Relaxed structures from a DFT study of As on Au's site at the intrinsic stacking fault on (111) in Au (Fm-3m)

They can include metastable forms, forms that only their symmetry keeps from distorting, and reference structures, such as a clean host or a free molecule. Many lattices were held, and may come from another functional. Learned potentials proposed many of the starting structures, and made any amorphous part.

A periodic cell with the fault and a point defect at one site (1 As and 131 Au atoms), relaxed in r2SCAN:
132
Lattice="8.7537 -5.054 0 0 10.108 0 0 0 26.2549" pbc="T T T"
Au 8.753 -3.369 2.355
Au 4.378 -0.843 2.36
Au 7.296 -0.841 2.362
Au 2.919 1.685 2.355
Au 5.836 1.683 2.362
Au 8.753 1.685 2.362
Au 1.459 4.213 2.36
Au 4.376 4.212 2.362
Au 7.293 4.211 2.36
Au 2.919 6.739 2.362
Au 5.836 6.737 2.362
Au 1.459 9.265 2.355
Au 7.295 -4.211 4.741
Au 2.918 -1.685 4.741
Au 5.833 -1.683 4.743
Au 1.459 0.842 4.733
Au 4.377 0.843 4.741
Au 7.295 0.842 4.747
Au 0 3.369 4.741
Au 2.918 3.369 4.741
Au 5.839 3.371 4.743
Au 1.459 5.893 4.743
Au 4.377 5.896 4.747
Au 0 8.423 4.741
Au 4.374 -2.525 7.125
Au 7.294 -2.527 7.119
Au 0.003 0.002 7.121
Au 2.915 0.002 7.121
Au 5.833 0.002 7.125
Au 1.459 2.523 7.121
Au 4.378 2.527 7.119
Au 7.298 2.529 7.125
Au 0 5.05 7.125
Au 2.918 5.05 7.125
Au 5.839 5.056 7.125
Au 1.459 7.58 7.119
Au 5.831 -3.361 9.499
Au 1.459 -0.839 9.512
Au 4.365 -0.836 9.51
Au 7.286 -0.842 9.499
Au 0.003 1.683 9.512
Au 2.915 1.683 9.512
Au 5.841 1.693 9.499
Au 1.459 4.198 9.51
Au 4.386 4.212 9.499
Au 7.306 4.218 9.51
Au 0.004 6.731 9.499
Au 2.913 6.731 9.499
Au 7.285 -4.206 11.9
Au 5.829 -1.681 11.899
Au 8.744 -1.679 11.9
Au 4.387 0.848 11.9
Au 7.295 0.842 11.898
Au 2.928 3.375 11.9
Au 5.842 3.373 11.899
Au 1.459 5.889 11.899
Au 4.377 5.896 11.898
Au 0 8.412 11.9
Au 2.918 8.412 11.9
As 1.459 0.842 12.015
Au 5.825 -3.36 14.313
Au 8.742 -3.363 14.316
Au 4.372 -0.84 14.308
Au 7.282 -0.838 14.313
Au 2.93 1.691 14.316
Au 5.846 1.694 14.313
Au 1.459 4.206 14.308
Au 4.39 4.216 14.313
Au 7.299 4.214 14.308
Au 0.003 6.725 14.313
Au 2.915 6.725 14.313
Au 1.459 9.252 14.316
Au 7.292 -4.21 16.702
Au 5.831 -1.682 16.706
Au 8.751 -1.683 16.702
Au 1.459 0.842 16.703
Au 4.379 0.844 16.702
Au 7.295 0.842 16.712
Au 2.921 3.371 16.702
Au 5.84 3.372 16.706
Au 1.459 5.891 16.706
Au 4.377 5.896 16.712
Au 0 8.42 16.702
Au 2.918 8.42 16.702
Au 7.292 -2.525 19.084
Au 0.001 0.001 19.083
Au 2.917 0.001 19.083
Au 5.834 0.003 19.088
Au 8.753 -0.003 19.088
Au 1.459 2.526 19.083
Au 4.379 2.528 19.084
Au 7.298 2.528 19.088
Au 2.919 5.051 19.088
Au 5.838 5.057 19.088
Au 1.459 7.578 19.084
Au 4.374 7.582 19.088
Au 5.836 -3.369 21.467
Au 1.459 -0.843 21.467
Au 4.375 -0.841 21.467
Au 7.295 -0.843 21.467
Au 0 1.685 21.467
Au 2.918 1.685 21.467
Au 5.836 1.685 21.467
Au 1.459 4.209 21.467
Au 4.377 4.211 21.467
Au 7.297 4.213 21.467
Au 0 6.739 21.467
Au 2.918 6.739 21.467
Au 5.834 -1.684 23.848
Au 1.459 0.842 23.846
Au 5.838 3.37 23.848
Au 1.459 5.894 23.848
Au 7.294 -4.21 23.851
Au 8.752 -1.684 23.851
Au 4.378 0.844 23.851
Au 7.295 0.842 23.852
Au 2.92 3.37 23.851
Au 4.377 5.896 23.852
Au 0.001 8.422 23.851
Au 2.917 8.422 23.851
Au 4.376 -2.525 26.232
Au 7.291 -2.525 26.233
Au 0.001 0.001 26.229
Au 2.917 0.001 26.229
Au 5.834 0 26.232
Au 1.459 2.526 26.229
Au 4.38 2.529 26.233
Au 7.296 2.528 26.232
Au 0.001 5.052 26.232
Au 2.917 5.052 26.232
Au 5.838 5.054 26.232
Au 1.459 7.577 26.233

A periodic cell with the fault and a point defect at one site (1 As and 131 Au atoms), relaxed in r2SCAN:
132
Lattice="8.7537 -5.054 0 0 10.108 0 0 0 26.2549" pbc="T T T"
Au 5.836 -3.369 2.36
Au 8.752 -3.37 2.357
Au 4.378 -0.843 2.357
Au 7.293 -0.841 2.359
Au 2.918 1.685 2.351
Au 5.837 1.684 2.357
Au 1.458 4.213 2.357
Au 4.377 4.213 2.357
Au 7.296 4.213 2.359
Au 0 6.739 2.36
Au 2.918 6.737 2.359
Au 1.458 9.264 2.357
Au 7.296 -4.209 4.741
Au 5.833 -1.684 4.741
Au 8.751 -1.683 4.736
Au 1.46 0.843 4.734
Au 4.376 0.843 4.734
Au 7.293 0.845 4.741
Au 2.918 3.368 4.734
Au 5.839 3.371 4.736
Au 1.458 5.894 4.741
Au 4.378 5.894 4.741
Au 0.003 8.423 4.741
Au 2.918 8.42 4.736
Au 7.293 -2.523 7.12
Au 0.003 0.002 7.122
Au 2.918 0.001 7.117
Au 5.833 0.002 7.122
Au 8.75 0 7.12
Au 1.46 2.527 7.117
Au 4.376 2.527 7.117
Au 7.297 2.53 7.12
Au 2.918 5.051 7.122
Au 5.84 5.054 7.12
Au 1.461 7.578 7.12
Au 4.375 7.578 7.12
Au 5.836 -3.369 9.507
Au 8.752 -3.368 9.507
Au 4.377 -0.845 9.507
Au 7.293 -0.842 9.507
Au 5.838 1.686 9.507
Au 1.457 4.213 9.507
Au 4.379 4.213 9.507
Au 7.296 4.212 9.507
Au 0 6.739 9.507
Au 2.918 6.737 9.507
Au 1.459 9.263 9.507
As 2.918 1.685 9.572
Au 5.839 -1.686 11.906
Au 8.75 -1.682 11.908
Au 1.453 0.839 11.916
Au 4.383 0.839 11.916
Au 7.298 0.84 11.906
Au 2.918 3.376 11.916
Au 5.84 3.372 11.908
Au 8.75 3.368 11.906
Au 1.459 5.9 11.906
Au 4.377 5.9 11.906
Au 7.291 5.894 11.906
Au 2.918 8.419 11.908
Au 5.836 -3.369 14.316
Au 8.752 -3.369 14.311
Au 4.377 -0.844 14.311
Au 7.293 -0.841 14.313
Au 2.918 1.685 14.319
Au 5.837 1.685 14.311
Au 1.458 4.213 14.311
Au 4.378 4.213 14.311
Au 7.297 4.213 14.313
Au 0 6.739 14.316
Au 2.918 6.736 14.313
Au 1.459 9.264 14.311
Au 7.296 -4.21 16.705
Au 5.834 -1.685 16.705
Au 8.753 -1.684 16.702
Au 1.459 0.843 16.706
Au 4.377 0.843 16.706
Au 7.294 0.844 16.705
Au 2.918 3.369 16.706
Au 5.837 3.37 16.702
Au 1.458 5.895 16.705
Au 4.378 5.895 16.705
Au 0.002 8.423 16.705
Au 2.918 8.422 16.702
Au 4.377 -2.526 19.085
Au 7.295 -2.527 19.085
Au 0.001 0 19.086
Au 2.918 -0.001 19.088
Au 5.835 0 19.086
Au 1.458 2.527 19.088
Au 4.378 2.527 19.088
Au 7.294 2.526 19.085
Au 0.001 5.054 19.085
Au 2.918 5.053 19.086
Au 5.835 5.054 19.085
Au 1.459 7.582 19.085
Au 5.836 -3.369 21.469
Au 8.752 -3.369 21.47
Au 4.378 -0.844 21.47
Au 7.295 -0.842 21.467
Au 2.918 1.685 21.468
Au 5.837 1.685 21.47
Au 1.458 4.213 21.47
Au 4.378 4.213 21.47
Au 7.295 4.212 21.467
Au 0 6.739 21.469
Au 2.918 6.739 21.467
Au 1.458 9.264 21.47
Au 8.751 -1.683 23.85
Au 1.459 0.842 23.848
Au 4.377 0.842 23.848
Au 2.918 3.369 23.848
Au 5.838 3.371 23.85
Au 2.918 8.42 23.85
Au 7.295 -4.211 23.851
Au 5.835 -1.684 23.851
Au 7.294 0.843 23.851
Au 1.459 5.895 23.851
Au 4.377 5.895 23.851
Au 0.001 8.423 23.851
Au 4.377 -2.526 26.234
Au 7.295 -2.527 26.234
Au 0 0 26.231
Au 2.918 0 26.229
Au 5.835 0 26.231
Au 1.459 2.527 26.229
Au 4.377 2.527 26.229
Au 7.294 2.527 26.234
Au 0 5.054 26.234
Au 2.918 5.054 26.231
Au 5.835 5.054 26.234
Au 1.459 7.581 26.234

A periodic cell with the fault and a point defect at one site (1 As and 131 Au atoms), relaxed in r2SCAN:
132
Lattice="8.7537 -5.054 0 0 10.108 0 0 0 26.2549" pbc="T T T"
Au 5.835 -3.369 2.354
Au 1.459 -0.842 2.351
Au 4.376 -0.841 2.357
Au 7.294 -0.844 2.357
Au 0 1.684 2.351
Au 2.919 1.685 2.354
Au 5.838 1.685 2.357
Au 1.46 4.21 2.357
Au 4.378 4.213 2.357
Au 7.295 4.212 2.351
Au 0 6.737 2.354
Au 2.916 6.739 2.357
Au 7.293 -4.21 4.735
Au 2.918 -1.685 4.739
Au 5.833 -1.684 4.739
Au 1.461 0.844 4.735
Au 4.379 0.844 4.739
Au 7.296 0.84 4.739
Au 0 3.369 4.739
Au 2.921 3.37 4.739
Au 5.836 3.369 4.739
Au 1.458 5.894 4.739
Au 4.375 5.898 4.739
Au 0 8.421 4.735
Au 4.377 -2.527 7.127
Au 7.293 -2.525 7.128
As 0 0 7.13
Au 2.921 0 7.128
Au 5.836 0 7.127
Au 1.46 2.529 7.128
Au 4.377 2.527 7.127
Au 7.294 2.525 7.128
Au 0 5.054 7.127
Au 2.918 5.054 7.127
Au 5.833 5.054 7.128
Au 1.46 7.579 7.128
Au 5.835 -3.369 9.516
Au 1.461 -0.844 9.52
Au 4.379 -0.844 9.515
Au 7.295 -0.84 9.515
Au 0 1.687 9.52
Au 2.918 1.685 9.516
Au 5.833 1.684 9.515
Au 1.458 4.214 9.515
Au 4.375 4.21 9.515
Au 7.293 4.21 9.52
Au 0 6.738 9.516
Au 2.921 6.738 9.515
Au 7.295 -4.212 11.913
Au 2.92 -1.686 11.909
Au 5.838 -1.684 11.908
Au 1.459 0.842 11.913
Au 4.376 0.841 11.908
Au 7.294 0.844 11.908
Au 0 3.371 11.909
Au 2.916 3.37 11.908
Au 5.834 3.368 11.909
Au 1.46 5.898 11.908
Au 4.378 5.894 11.908
Au 0 8.424 11.913
Au 5.834 -3.368 14.313
Au 1.459 -0.842 14.313
Au 4.376 -0.841 14.312
Au 7.294 -0.843 14.312
Au 0 1.684 14.313
Au 2.92 1.686 14.313
Au 5.837 1.685 14.312
Au 1.46 4.211 14.312
Au 4.377 4.213 14.312
Au 7.295 4.212 14.313
Au 0 6.736 14.313
Au 2.917 6.738 14.312
Au 7.295 -4.212 16.705
Au 2.917 -1.684 16.703
Au 5.836 -1.685 16.703
Au 1.459 0.842 16.705
Au 4.377 0.842 16.703
Au 7.295 0.843 16.703
Au 0 3.368 16.703
Au 2.917 3.369 16.703
Au 5.837 3.37 16.703
Au 1.459 5.897 16.703
Au 4.377 5.896 16.703
Au 0 8.423 16.705
Au 4.377 -2.527 19.084
Au 7.294 -2.526 19.086
Au 0 0 19.086
Au 2.919 0 19.086
Au 5.836 0 19.085
Au 1.459 2.528 19.086
Au 4.377 2.527 19.084
Au 7.294 2.526 19.086
Au 0 5.054 19.084
Au 2.918 5.054 19.085
Au 5.835 5.054 19.086
Au 1.459 7.58 19.086
Au 5.834 -3.368 21.466
Au 1.459 -0.842 21.465
Au 4.376 -0.842 21.467
Au 7.295 -0.843 21.467
Au 0 1.685 21.465
Au 2.919 1.685 21.466
Au 5.836 1.685 21.467
Au 1.459 4.211 21.467
Au 4.377 4.212 21.467
Au 7.295 4.212 21.465
Au 0 6.737 21.466
Au 2.917 6.739 21.467
Au 7.294 -4.211 23.846
Au 2.918 -1.685 23.847
Au 5.836 -1.685 23.849
Au 1.459 0.843 23.846
Au 4.377 0.842 23.849
Au 7.295 0.843 23.849
Au 0 3.369 23.847
Au 2.918 3.369 23.849
Au 5.836 3.369 23.847
Au 1.459 5.897 23.849
Au 4.377 5.896 23.849
Au 0 8.423 23.846
Au 4.376 -2.526 26.23
Au 7.294 -2.526 26.228
Au 0 0 26.224
Au 2.919 0 26.228
Au 5.836 0 26.23
Au 1.459 2.528 26.228
Au 4.378 2.527 26.23
Au 7.294 2.526 26.228
Au 0 5.053 26.23
Au 2.918 5.054 26.23
Au 5.835 5.054 26.228
Au 1.46 7.58 26.228

A periodic cell with the fault and a point defect at one site (1 As and 131 Au atoms), relaxed in r2SCAN:
132
Lattice="8.7537 -5.054 0 0 10.108 0 0 0 26.2549" pbc="T T T"
Au 5.836 -3.369 2.361
Au 8.752 -3.369 2.361
Au 4.378 -0.844 2.361
Au 7.295 -0.842 2.361
As 2.918 1.685 2.361
Au 5.838 1.685 2.361
Au 1.458 4.213 2.361
Au 4.378 4.213 2.361
Au 7.295 4.212 2.361
Au 0 6.739 2.361
Au 2.918 6.739 2.361
Au 1.458 9.264 2.361
Au 2.918 -1.685 4.748
Au 5.837 -1.685 4.748
Au 7.296 0.841 4.748
Au 0 3.37 4.748
Au 5.836 3.37 4.748
Au 8.752 3.369 4.748
Au 1.459 5.898 4.748
Au 4.376 5.898 4.748
Au 7.294 5.895 4.748
Au 1.458 0.842 4.751
Au 4.378 0.842 4.751
Au 2.918 3.371 4.751
Au 4.377 -2.526 7.131
Au 7.295 -2.528 7.131
Au -0.001 0 7.133
Au 2.918 0 7.134
Au 5.837 0 7.133
Au 1.459 2.527 7.134
Au 4.377 2.527 7.134
Au 7.294 2.526 7.131
Au 0.001 5.054 7.131
Au 2.918 5.055 7.133
Au 5.835 5.054 7.131
Au 1.458 7.582 7.131
Au 5.836 -3.369 9.513
Au 1.459 -0.843 9.514
Au 4.377 -0.843 9.514
Au 7.295 -0.843 9.513
Au -0.001 1.685 9.514
Au 2.918 1.685 9.517
Au 5.837 1.685 9.514
Au 1.458 4.212 9.514
Au 4.378 4.212 9.514
Au 7.294 4.211 9.513
Au 0 6.739 9.513
Au 2.918 6.739 9.513
Au 7.295 -4.211 11.905
Au 2.918 -1.685 11.905
Au 5.835 -1.685 11.905
Au 1.459 0.842 11.906
Au 4.377 0.842 11.906
Au 7.294 0.843 11.905
Au 0 3.369 11.905
Au 2.918 3.369 11.906
Au 5.836 3.369 11.905
Au 1.459 5.896 11.905
Au 4.377 5.896 11.905
Au 0 8.423 11.905
Au 5.836 -3.369 14.31
Au 1.459 -0.843 14.31
Au 4.377 -0.843 14.31
Au 7.295 -0.843 14.309
Au -0.001 1.685 14.31
Au 2.918 1.685 14.309
Au 5.836 1.685 14.31
Au 1.459 4.212 14.31
Au 4.377 4.212 14.31
Au 7.294 4.211 14.309
Au 0 6.739 14.31
Au 2.918 6.739 14.309
Au 7.295 -4.211 16.701
Au 2.918 -1.685 16.701
Au 5.835 -1.684 16.701
Au 1.459 0.842 16.7
Au 4.377 0.842 16.7
Au 7.294 0.843 16.701
Au -0.001 3.37 16.701
Au 2.918 3.369 16.7
Au 5.837 3.37 16.701
Au 1.459 5.896 16.701
Au 4.377 5.896 16.701
Au 0 8.424 16.701
Au 4.377 -2.527 19.083
Au 7.295 -2.527 19.083
Au 0 0 19.082
Au 2.918 0 19.081
Au 5.836 0 19.082
Au 1.459 2.527 19.081
Au 4.377 2.527 19.081
Au 7.295 2.527 19.083
Au 0 5.054 19.083
Au 2.918 5.054 19.082
Au 5.836 5.054 19.083
Au 1.459 7.581 19.083
Au 5.836 -3.369 21.464
Au 1.458 -0.843 21.463
Au 4.377 -0.843 21.463
Au 7.294 -0.842 21.464
Au -0.001 1.684 21.463
Au 2.918 1.685 21.461
Au 5.837 1.684 21.463
Au 1.459 4.212 21.463
Au 4.377 4.212 21.463
Au 7.295 4.212 21.464
Au 0 6.739 21.464
Au 2.918 6.738 21.464
Au 7.295 -4.211 23.846
Au 2.918 -1.686 23.844
Au 5.835 -1.685 23.846
Au 1.459 0.842 23.843
Au 4.377 0.842 23.843
Au 7.294 0.843 23.846
Au -0.001 3.37 23.844
Au 2.918 3.369 23.843
Au 5.837 3.37 23.844
Au 1.458 5.896 23.846
Au 4.377 5.896 23.846
Au 0.001 8.423 23.846
Au 7.294 -2.526 26.229
Au 0 0 26.228
Au 2.918 -0.002 26.226
Au 5.836 0 26.228
Au 8.752 0 26.229
Au 1.458 2.528 26.226
Au 4.378 2.528 26.226
Au 7.296 2.528 26.229
Au 2.918 5.054 26.228
Au 5.837 5.054 26.229
Au 1.459 7.579 26.229
Au 4.376 7.579 26.229

A periodic cell with the fault and a point defect at one site (1 As and 131 Au atoms), relaxed in r2SCAN:
132
Lattice="8.7537 -5.054 0 0 10.108 0 0 0 26.2549" pbc="T T T"
Au 5.835 -3.369 2.366
Au 1.46 -0.843 2.368
Au 4.378 -0.844 2.365
Au 7.295 -0.841 2.365
Au 0 1.686 2.368
Au 2.918 1.685 2.366
Au 5.834 1.684 2.365
Au 1.459 4.213 2.365
Au 4.376 4.21 2.365
Au 7.293 4.211 2.368
Au 0 6.738 2.366
Au 2.92 6.738 2.365
Au 2.919 -1.685 4.75
Au 5.837 -1.685 4.748
Au 4.376 0.841 4.748
Au 7.294 0.843 4.748
Au 0 3.37 4.75
Au 2.917 3.369 4.748
Au 5.835 3.369 4.75
Au 1.459 5.897 4.748
Au 4.377 5.895 4.748
Au 7.295 -4.212 4.751
Au 1.459 0.842 4.751
Au 0 8.423 4.751
Au 4.377 -2.527 7.13
Au 7.294 -2.526 7.131
Au 0 0 7.134
Au 2.919 0 7.131
Au 5.836 0 7.13
Au 1.46 2.528 7.131
Au 4.376 2.527 7.13
Au 7.295 2.526 7.131
Au 0 5.054 7.13
Au 2.918 5.054 7.13
Au 5.835 5.054 7.131
Au 1.459 7.58 7.131
Au 5.836 -3.369 9.512
Au 1.459 -0.842 9.513
Au 4.377 -0.842 9.512
Au 7.295 -0.843 9.512
Au 0 1.685 9.513
Au 2.918 1.685 9.512
Au 5.836 1.685 9.512
Au 1.459 4.211 9.512
Au 4.377 4.212 9.512
Au 7.295 4.212 9.513
Au 0 6.739 9.512
Au 2.918 6.739 9.512
Au 7.295 -4.212 11.904
Au 2.918 -1.685 11.904
Au 5.836 -1.685 11.904
Au 1.459 0.842 11.904
Au 4.377 0.842 11.904
Au 7.295 0.842 11.904
Au 0 3.37 11.904
Au 2.918 3.369 11.904
Au 5.836 3.369 11.904
Au 1.459 5.896 11.904
Au 4.377 5.896 11.904
Au 0 8.423 11.904
Au 5.836 -3.369 14.307
Au 1.459 -0.842 14.307
Au 4.377 -0.842 14.308
Au 7.295 -0.842 14.308
Au 0 1.685 14.307
Au 2.918 1.685 14.307
Au 5.836 1.685 14.308
Au 1.459 4.212 14.308
Au 4.377 4.212 14.308
Au 7.295 4.212 14.307
Au 0 6.738 14.307
Au 2.918 6.739 14.308
Au 7.295 -4.212 16.698
Au 2.918 -1.685 16.699
Au 5.836 -1.685 16.7
Au 1.459 0.842 16.698
Au 4.377 0.842 16.7
Au 7.295 0.843 16.7
Au 0 3.369 16.699
Au 2.918 3.369 16.7
Au 5.836 3.369 16.699
Au 1.459 5.897 16.7
Au 4.377 5.896 16.7
Au 0 8.423 16.698
Au 4.376 -2.527 19.081
Au 7.295 -2.526 19.08
Au 0 0 19.078
Au 2.919 0 19.08
Au 5.836 0 19.081
Au 1.459 2.528 19.08
Au 4.377 2.527 19.081
Au 7.294 2.526 19.08
Au 0 5.053 19.081
Au 2.918 5.054 19.081
Au 5.835 5.054 19.08
Au 1.46 7.58 19.08
Au 5.835 -3.369 21.462
Au 1.459 -0.842 21.46
Au 4.376 -0.841 21.463
Au 7.294 -0.843 21.463
Au 0 1.685 21.46
Au 2.919 1.685 21.462
Au 5.837 1.685 21.463
Au 1.459 4.211 21.463
Au 4.377 4.212 21.463
Au 7.295 4.212 21.46
Au 0 6.738 21.462
Au 2.917 6.739 21.463
Au 7.293 -4.211 23.844
Au 2.918 -1.685 23.846
Au 5.834 -1.684 23.846
Au 1.46 0.843 23.844
Au 4.378 0.844 23.846
Au 7.295 0.841 23.846
Au 0 3.37 23.846
Au 2.92 3.37 23.846
Au 5.835 3.369 23.846
Au 1.459 5.895 23.846
Au 4.376 5.898 23.846
Au 0 8.422 23.844
Au 4.377 -2.527 26.233
Au 7.294 -2.525 26.233
As 0 0 26.233
Au 2.92 0 26.233
Au 5.836 0 26.233
Au 1.46 2.529 26.233
Au 4.377 2.527 26.233
Au 7.294 2.525 26.233
Au 0 5.054 26.233
Au 2.918 5.054 26.233
Au 5.834 5.054 26.233
Au 1.46 7.579 26.233
